Relaxed structures from a DFT study of Cl on O's site in ZrO2 (P21/c)

They can include metastable forms and reference structures, such as a clean host or a free molecule. Learned potentials proposed many of the starting structures, and made any amorphous part.

A periodic cell (ClO191Zr96, net moment 1 μB), relaxed in r2SCAN:
288
Lattice="12.0494 0 -10.5175 -14.5882 -5.2251 -5.2588 -8.5635 10.4501 -10.5175" pbc="T T T"
Zr -10.209 5.448 -24.759
O -6.63 6.576 -23.727
O -11.3 3.878 -23.544
O -4.288 6.099 -22.854
O -9.468 6.084 -22.825
Zr -12.875 5.007 -22.553
Zr -7.729 5.011 -22.55
Zr -5.487 7.616 -22.134
O -8.906 3.475 -21.851
O -7.065 1.28 -21.145
O -7.066 6.493 -21.129
O -1.903 6.484 -21.145
O -11.731 3.961 -20.919
O -6.582 3.96 -20.914
O -1.425 9.18 -20.921
O -4.734 1.742 -20.213
O -9.899 1.752 -20.203
O -9.897 6.981 -20.202
O -4.729 6.961 -20.224
O 0.417 6.972 -20.2
Zr -13.304 2.827 -19.938
Zr -8.164 2.84 -19.926
Zr -3 2.832 -19.926
Zr -3 8.053 -19.937
Zr 2.154 8.062 -19.922
Zr -5.917 0.229 -19.5
Zr -16.229 5.426 -19.51
Zr -5.921 5.445 -19.501
Zr -0.764 5.438 -19.502
Zr -11.089 5.455 -19.499
O -14.471 4.38 -19.272
O -9.346 4.369 -19.223
O -4.188 4.352 -19.223
O 0.972 9.591 -19.228
O -7.499 1.348 -18.517
O -2.346 1.345 -18.518
O -12.648 6.59 -18.513
O -7.499 6.572 -18.512
O -2.341 6.568 -18.523
O 2.806 6.569 -18.515
O -7.019 -1.348 -18.291
O -17.337 3.835 -18.322
O -12.176 3.88 -18.292
O -7.021 3.884 -18.286
O -1.86 3.878 -18.291
O -1.863 9.1 -18.297
O -10.331 0.861 -17.583
O -5.176 0.87 -17.575
O -0.018 0.864 -17.582
O -15.616 5.9 -17.559
O -10.337 6.107 -17.571
O -5.169 6.101 -17.59
O -0.023 6.075 -17.577
O 5.125 6.087 -17.571
Zr -8.595 -0.216 -17.303
Zr -3.441 -0.221 -17.298
Zr -18.915 4.955 -17.309
Zr -13.791 4.994 -17.313
Zr -8.603 5.01 -17.301
Zr -3.439 5.005 -17.303
Zr 1.717 4.998 -17.304
Zr -11.518 2.397 -16.883
Zr -6.36 2.397 -16.875
Zr -1.202 2.389 -16.876
Zr -11.527 7.629 -16.876
Zr -6.362 7.619 -16.877
Zr -1.2 7.615 -16.882
Zr 3.948 7.62 -16.872
O -4.629 -1.748 -16.596
O -14.9 3.415 -16.618
O -9.779 3.479 -16.601
O -4.627 3.484 -16.596
O 0.54 3.469 -16.602
O -4.631 8.713 -16.598
O 0.546 8.68 -16.614
O -2.806 -3.961 -15.888
O -13.079 1.253 -15.891
O -7.936 1.267 -15.891
O -2.784 1.273 -15.892
O 2.385 1.253 -15.898
O -13.091 6.459 -15.858
O -7.949 6.498 -15.888
O -2.778 6.487 -15.895
O 2.374 6.483 -15.888
O -7.454 -1.267 -15.663
O -2.312 -1.259 -15.662
O -17.744 3.915 -15.655
O -12.606 3.941 -15.658
O 2.869 3.944 -15.67
O -7.457 3.96 -15.662
O -2.297 3.955 -15.666
O -7.468 9.183 -15.662
O -2.298 9.173 -15.676
O -15.908 1.733 -14.96
O -10.759 1.746 -14.957
O -0.458 1.746 -14.954
O 4.705 1.744 -14.962
O -15.966 6.961 -15.004
O -5.614 6.952 -14.968
O -0.459 6.977 -14.95
O -5.624 -3.469 -14.942
O -0.519 -3.437 -14.917
O -5.619 1.752 -14.945
O -10.788 6.99 -14.949
Zr -9.025 -2.401 -14.682
Zr -3.877 -2.393 -14.669
Zr -19.343 2.833 -14.668
Zr -14.181 2.823 -14.678
Zr -9.026 2.827 -14.678
Zr -3.878 2.833 -14.675
Zr 1.281 2.824 -14.678
Zr 6.43 2.848 -14.676
Zr -3.879 8.047 -14.683
Zr -9.037 8.057 -14.674
Zr 1.257 -2.391 -14.645
Zr -11.934 0.217 -14.259
Zr 3.51 0.201 -14.271
Zr -11.937 5.422 -14.253
Zr -6.797 5.444 -14.25
Zr -1.633 5.439 -14.255
Zr 3.511 5.443 -14.251
Zr -6.791 0.216 -14.248
Zr -1.649 0.221 -14.247
Zr -17.117 5.422 -14.232
O -10.203 -0.873 -13.979
O -5.053 -0.853 -13.974
O 0.078 -0.852 -13.956
O -15.364 4.349 -13.97
O -20.521 4.367 -13.96
O -10.205 4.362 -13.977
O -5.063 4.357 -13.973
O 0.106 4.356 -13.981
O 5.254 4.368 -13.981
O -5.099 9.534 -13.966
O -3.228 -3.882 -13.251
O -13.511 1.346 -13.265
O -8.369 1.343 -13.263
O -3.224 1.345 -13.262
O 1.941 1.339 -13.269
O 7.09 1.337 -13.287
O -3.222 6.547 -13.267
O -8.38 6.566 -13.262
O 1.937 6.568 -13.264
O -13.532 6.56 -13.244
O -7.882 -1.352 -13.037
O -13.03 -1.338 -13.038
O -2.736 -1.345 -13.035
O 2.42 -1.339 -13.03
O -18.198 3.885 -13.022
O -13.038 3.882 -13.027
O -7.892 3.877 -13.032
O -2.733 3.876 -13.043
O 2.425 3.873 -13.04
O -7.907 9.098 -13.03
O 4.273 0.85 -12.357
O -6.065 -4.389 -12.299
O -16.338 0.884 -12.329
O -11.191 0.867 -12.331
O -6.06 0.852 -12.299
O -0.898 0.872 -12.319
O 9.4 0.859 -12.322
O -11.205 6.084 -12.323
O -6.055 6.087 -12.325
O -0.898 6.07 -12.33
Zr -14.591 -0.194 -12.053
Zr -9.457 -0.222 -12.052
Zr 6.002 -0.222 -12.06
Zr -4.305 5.019 -12.06
Zr 0.846 5.003 -12.051
Zr -4.313 -0.219 -12.04
Zr 0.837 -0.218 -12.044
Zr -14.621 4.991 -12.035
Zr -9.463 5.008 -12.043
Zr -7.221 -2.834 -11.622
Zr -2.081 -2.83 -11.617
Zr -17.538 2.394 -11.614
Zr -12.366 2.395 -11.619
Zr -7.233 2.399 -11.621
Zr -2.074 2.401 -11.63
Zr 3.086 2.381 -11.634
Zr 8.232 2.394 -11.621
Zr -12.369 7.613 -11.599
Zr -7.239 7.614 -11.616
Zr -2.077 7.608 -11.626
O -5.459 -1.797 -11.379
O 4.825 -1.749 -11.361
O -5.49 3.482 -11.357
O 4.82 3.468 -11.355
O -0.336 -1.751 -11.341
O -10.643 -1.743 -11.348
O -15.806 3.486 -11.328
O -10.637 3.476 -11.341
O -0.332 3.483 -11.344
O -10.647 8.704 -11.331
O -5.504 8.668 -11.324
O 6.654 1.257 -10.65
O -8.796 -3.959 -10.642
O -3.659 -3.951 -10.62
O -13.95 1.278 -10.633
O -8.8 1.262 -10.633
O -3.645 1.278 -10.64
O 1.507 1.266 -10.637
O -8.816 6.494 -10.629
O -3.656 6.487 -10.63
O -13.461 -1.259 -10.404
O -8.305 -1.263 -10.417
O -3.15 -1.261 -10.419
O 1.988 -1.272 -10.402
O 1.998 3.949 -10.411
O -13.472 3.952 -10.398
O -8.325 3.966 -10.405
O -3.165 3.968 -10.416
O -8.325 9.184 -10.398
O -11.647 -3.486 -9.708
O -11.623 1.746 -9.695
O 3.836 1.73 -9.716
O -6.521 1.827 -9.667
O -1.312 1.759 -9.707
O -6.498 6.974 -9.682
O -6.506 -3.423 -9.642
Zr -15.029 -2.384 -9.395
Zr -9.906 -2.391 -9.433
Zr -4.751 -2.364 -9.415
Zr 0.411 -2.4 -9.415
Zr -9.886 2.825 -9.411
Zr 0.42 2.842 -9.421
Zr -4.758 2.879 -9.45
Zr -12.813 0.223 -8.989
Zr -7.64 0.207 -9.015
Zr -2.466 0.223 -9.031
Zr 2.644 0.217 -8.992
Zr 7.797 0.214 -8.99
Zr -7.671 5.449 -8.987
Zr -2.505 5.453 -8.991
O -5.789 -0.657 -8.9
O -16.235 -0.866 -8.701
O -11.1 -0.868 -8.718
O 4.375 -0.877 -8.714
O -0.753 -0.846 -8.724
O -11.073 4.354 -8.712
O -5.913 4.396 -8.72
O -0.773 4.354 -8.704
O -9.366 -3.936 -8.048
O -9.208 1.335 -7.997
O 6.222 1.341 -8.014
O -4.029 1.423 -8.033
O 1.069 1.351 -8.005
O -4.084 6.579 -7.995
O -8.798 -1.393 -7.801
O -13.909 -1.346 -7.768
O -3.553 -1.294 -7.79
O 1.545 -1.342 -7.77
O -8.751 3.873 -7.773
O -3.596 3.914 -7.774
O -12.097 -4.372 -7.064
O -1.765 0.886 -7.071
O 3.397 0.874 -7.078
O -6.887 0.808 -7.042
Zr -5.013 0.03 -6.887
Zr -10.335 -0.234 -6.799
Zr -0.032 -0.213 -6.782
Zr 5.127 -0.222 -6.79
Zr -5.18 5.022 -6.784
Cl -6.183 -2.094 -6.621
Zr -8.418 -3.028 -6.353
Zr -13.254 -2.843 -6.351
Zr -8.092 2.384 -6.362
Zr 2.206 2.391 -6.365
Zr -2.877 2.47 -6.356
O -11.51 -1.766 -6.085
O -1.235 -1.729 -6.08
O -6.347 3.462 -6.101
O -1.182 3.515 -6.063
O -4.472 1.345 -5.392
O 0.621 1.274 -5.377
O -9.912 -4.032 -5.26
O -9.203 -1.29 -5.157
O -4.121 -1.224 -5.146
O -4.032 3.985 -5.144
O -2.18 1.761 -4.431
Zr -5.604 -2.465 -4.084
Zr -3.371 0.231 -3.738
Zr 1.769 0.218 -3.725
O -6.79 -0.9 -3.532
O -1.662 -0.867 -3.45
O 0.18 1.343 -2.741
O -4.48 -1.366 -2.511
Zr -0.903 -0.219 -1.521

A periodic cell (ClO191Zr96, charge -1), relaxed in r2SCAN:
288
Lattice="12.0494 0 -10.5175 -14.5882 -5.2251 -5.2588 -8.5635 10.4501 -10.5175" pbc="T T T"
Zr -10.219 5.432 -24.761
O -6.635 6.567 -23.778
O -11.368 3.832 -23.555
O -9.48 6.066 -22.836
O -4.307 6.087 -22.832
Zr -7.724 5.006 -22.567
Zr -12.854 5.075 -22.486
Zr -5.496 7.622 -22.138
O -8.906 3.472 -21.864
O -7.056 1.268 -21.147
O -7.072 6.489 -21.15
O -1.882 6.504 -21.143
O -11.732 3.977 -20.913
O -6.582 3.961 -20.925
O -9.895 1.753 -20.217
O -4.741 1.765 -20.203
O -9.899 6.98 -20.209
O -4.753 6.992 -20.201
O 0.452 7.013 -20.194
Zr 2.333 7.806 -20.036
Zr -13.306 2.835 -19.947
Zr -8.152 2.834 -19.935
Zr -2.999 2.841 -19.933
Zr -3.009 8.069 -19.95
Cl 1.138 9.903 -19.74
Zr -5.914 0.222 -19.503
Zr -16.231 5.448 -19.51
Zr -5.921 5.447 -19.509
Zr -11.063 5.451 -19.486
Zr -0.761 5.454 -19.508
O -14.481 4.368 -19.251
O -9.334 4.363 -19.23
O -4.172 4.38 -19.241
O -7.496 1.355 -18.525
O -2.345 1.355 -18.518
O 2.853 6.49 -18.533
O -12.65 6.58 -18.51
O -7.504 6.568 -18.522
O -2.332 6.592 -18.528
O -7.009 -1.337 -18.302
O -17.314 3.884 -18.294
O -12.17 3.885 -18.292
O -7.008 3.882 -18.298
O -1.847 3.891 -18.299
O -1.861 9.134 -18.31
O -10.337 0.88 -17.595
O -5.18 0.852 -17.571
O -0.03 0.857 -17.571
O -15.478 6.098 -17.59
O -10.331 6.085 -17.567
O -5.18 6.083 -17.58
O -0.015 6.089 -17.587
O 5.156 6.074 -17.579
Zr -8.593 -0.204 -17.315
Zr -3.431 -0.223 -17.304
Zr -18.891 5.014 -17.305
Zr -13.746 5.011 -17.308
Zr -8.583 5.005 -17.303
Zr -3.434 5.015 -17.309
Zr 1.716 4.989 -17.307
Zr -11.513 2.4 -16.883
Zr -6.348 2.398 -16.883
Zr -1.208 2.394 -16.879
Zr -11.508 7.623 -16.869
Zr -6.362 7.617 -16.88
Zr -1.206 7.637 -16.899
Zr 3.964 7.605 -16.886
O 0.546 8.731 -16.676
O -4.605 -1.774 -16.629
O -14.932 3.488 -16.604
O -9.772 3.478 -16.61
O -4.604 3.474 -16.618
O 0.536 3.467 -16.612
O -4.629 8.689 -16.599
O -2.785 -3.985 -15.879
O -13.097 1.278 -15.9
O -7.94 1.29 -15.898
O -2.782 1.265 -15.893
O 2.372 1.266 -15.888
O -13.089 6.493 -15.889
O -7.939 6.493 -15.893
O -2.78 6.5 -15.899
O 2.373 6.501 -15.913
O -2.3 -1.271 -15.662
O -7.474 -1.22 -15.687
O -17.751 3.96 -15.659
O -12.607 3.964 -15.666
O -7.445 3.965 -15.674
O -2.292 3.966 -15.669
O 2.854 3.961 -15.665
O -7.448 9.185 -15.668
O -2.297 9.182 -15.662
O -15.92 1.75 -14.955
O -10.775 1.76 -14.955
O -5.619 1.773 -14.953
O -0.451 6.993 -14.981
O -0.467 -3.489 -14.94
O -5.768 -3.301 -14.909
O 4.697 1.747 -14.945
O -0.466 1.756 -14.949
O -15.915 6.972 -14.95
O -10.775 6.988 -14.927
O -5.615 6.974 -14.949
Zr -3.916 -2.383 -14.678
Zr 1.268 -2.396 -14.676
Zr -9.071 -2.318 -14.685
Zr -19.332 2.826 -14.674
Zr -14.188 2.84 -14.678
Zr -9.021 2.82 -14.691
Zr -3.869 2.833 -14.681
Zr 1.272 2.832 -14.676
Zr 6.436 2.833 -14.669
Zr -9.025 8.058 -14.671
Zr -3.876 8.057 -14.675
Zr -6.797 0.231 -14.253
Zr -1.649 0.215 -14.251
Zr -11.952 5.438 -14.25
Zr -6.787 5.439 -14.26
Zr 3.511 5.447 -14.253
Zr -1.636 5.458 -14.263
Zr -11.969 0.238 -14.25
Zr 3.504 0.221 -14.247
Zr -17.102 5.446 -14.245
O 0.091 -0.864 -13.976
O -10.23 -0.815 -13.963
O -5.041 -0.81 -13.985
O -20.525 4.35 -13.976
O -15.362 4.367 -13.968
O -10.205 4.359 -13.991
O -5.045 4.36 -13.98
O 0.099 4.374 -13.986
O 5.248 4.366 -13.977
O -5.045 9.597 -13.979
O 1.922 1.349 -13.266
O 7.097 1.347 -13.258
O -13.54 1.351 -13.261
O -8.382 1.352 -13.258
O -3.218 1.357 -13.261
O -13.519 6.575 -13.26
O -8.359 6.562 -13.273
O -3.216 6.573 -13.267
O 1.929 6.583 -13.279
O -3.232 -3.851 -13.226
O -7.857 9.099 -13.054
O -13.044 -1.342 -13.029
O -7.895 -1.308 -13.024
O -2.742 -1.334 -13.028
O 2.416 -1.347 -13.038
O -18.194 3.876 -13.033
O -13.043 3.876 -13.038
O -7.878 3.869 -13.047
O -2.72 3.885 -13.04
O 2.413 3.885 -13.038
O -6.098 -4.355 -12.372
O 9.39 0.809 -12.262
O -16.357 0.862 -12.317
O -11.223 0.866 -12.311
O -6.047 0.871 -12.324
O -0.899 0.858 -12.321
O 4.238 0.864 -12.324
O -11.234 6.013 -12.3
O -6.029 6.073 -12.336
O -0.891 6.105 -12.339
Zr 5.985 -0.221 -12.061
Zr -9.471 4.957 -12.081
Zr -4.296 4.995 -12.051
Zr 0.84 5.012 -12.052
Zr -14.619 -0.221 -12.04
Zr -9.475 -0.208 -12.035
Zr -4.312 -0.211 -12.048
Zr 0.844 -0.215 -12.048
Zr -14.612 5.015 -12.043
Zr -7.18 7.616 -11.662
Zr -7.241 -2.81 -11.606
Zr -2.069 -2.815 -11.621
Zr -17.53 2.397 -11.619
Zr -12.394 2.394 -11.617
Zr -7.224 2.387 -11.619
Zr -2.067 2.393 -11.626
Zr 3.066 2.398 -11.618
Zr 8.221 2.409 -11.61
Zr -12.353 7.623 -11.641
Zr -2.08 7.622 -11.622
O -10.508 8.502 -11.519
O -0.332 -1.758 -11.353
O 4.799 -1.755 -11.354
O -10.632 3.443 -11.351
O -0.339 3.483 -11.35
O -5.459 8.679 -11.361
O -10.644 -1.754 -11.342
O -5.491 -1.743 -11.343
O -15.791 3.479 -11.344
O -5.486 3.477 -11.338
O 4.779 3.518 -11.35
O 6.52 1.322 -10.653
O -8.743 6.411 -10.671
O -8.812 -3.959 -10.597
O -3.669 -3.946 -10.605
O -13.965 1.27 -10.628
O -8.805 1.261 -10.624
O -3.649 1.265 -10.632
O 1.48 1.271 -10.636
O -3.649 6.484 -10.635
O -13.475 -1.262 -10.399
O -8.326 -1.266 -10.393
O -3.169 -1.267 -10.395
O 1.981 -1.26 -10.405
O 7.102 -1.214 -10.423
O -8.31 3.924 -10.406
O -13.468 3.968 -10.405
O -3.159 3.953 -10.406
O 1.973 3.974 -10.404
O -8.262 9.132 -10.424
O -11.644 -3.465 -9.682
O -6.473 -3.478 -9.703
O -6.472 1.737 -9.693
O -11.645 1.755 -9.682
O -1.334 1.754 -9.691
O 3.786 1.782 -9.687
O -6.48 6.958 -9.699
Zr -15.047 -2.394 -9.404
Zr -9.905 -2.395 -9.407
Zr -4.749 -2.379 -9.402
Zr 0.413 -2.394 -9.415
Zr -9.897 2.818 -9.414
Zr -4.719 2.806 -9.422
Zr 0.409 2.836 -9.415
Zr -12.821 0.219 -8.985
Zr -7.666 0.22 -8.983
Zr -2.499 0.217 -8.986
Zr 2.636 0.233 -8.989
Zr 7.481 0.394 -8.995
Zr -7.594 5.371 -8.986
Zr -2.508 5.443 -8.991
O -11.078 -0.856 -8.71
O -5.93 -0.865 -8.702
O -0.77 -0.862 -8.715
O -16.217 -0.844 -8.721
O 4.395 -0.827 -8.727
O -5.888 4.333 -8.699
O -11.062 4.375 -8.73
O -0.772 4.365 -8.712
O -9.242 -3.877 -7.99
O -9.243 1.335 -7.998
O -4.083 1.338 -7.999
O 1.04 1.352 -7.999
O -4.086 6.565 -8.003
O 6.025 1.432 -7.926
O 1.545 -1.354 -7.778
O -13.901 -1.35 -7.774
O -8.756 -1.348 -7.769
O -3.602 -1.343 -7.766
O -8.743 3.851 -7.775
O -3.582 3.869 -7.77
O -12.074 -4.372 -7.055
O -6.915 0.864 -7.06
O 3.335 0.832 -7.035
O -1.767 0.854 -7.05
Zr -10.341 -0.226 -6.781
Zr -5.176 -0.217 -6.777
Zr -0.019 -0.22 -6.782
Zr 5.101 -0.219 -6.764
Zr -5.153 4.996 -6.769
Zr -8.1 -2.829 -6.355
Zr -8.094 2.385 -6.352
Zr -2.937 2.389 -6.353
Zr 2.2 2.394 -6.358
Zr -13.269 -2.844 -6.348
O -11.521 -1.76 -6.081
O -1.202 -1.761 -6.088
O -6.359 -1.746 -6.079
O -6.355 3.474 -6.078
O -1.203 3.47 -6.079
O -9.674 -3.958 -5.369
O -4.52 1.268 -5.368
O 0.622 1.27 -5.363
O -9.195 -1.268 -5.144
O -4.034 -1.263 -5.141
O -4.031 3.96 -5.143
O -2.213 1.773 -4.405
Zr -5.615 -2.392 -4.157
Zr -3.374 0.219 -3.72
Zr 1.77 0.22 -3.731
O -6.799 -0.863 -3.457
O -1.61 -0.818 -3.488
O 0.193 1.34 -2.733
O -4.457 -1.352 -2.524
Zr -0.897 -0.251 -1.527
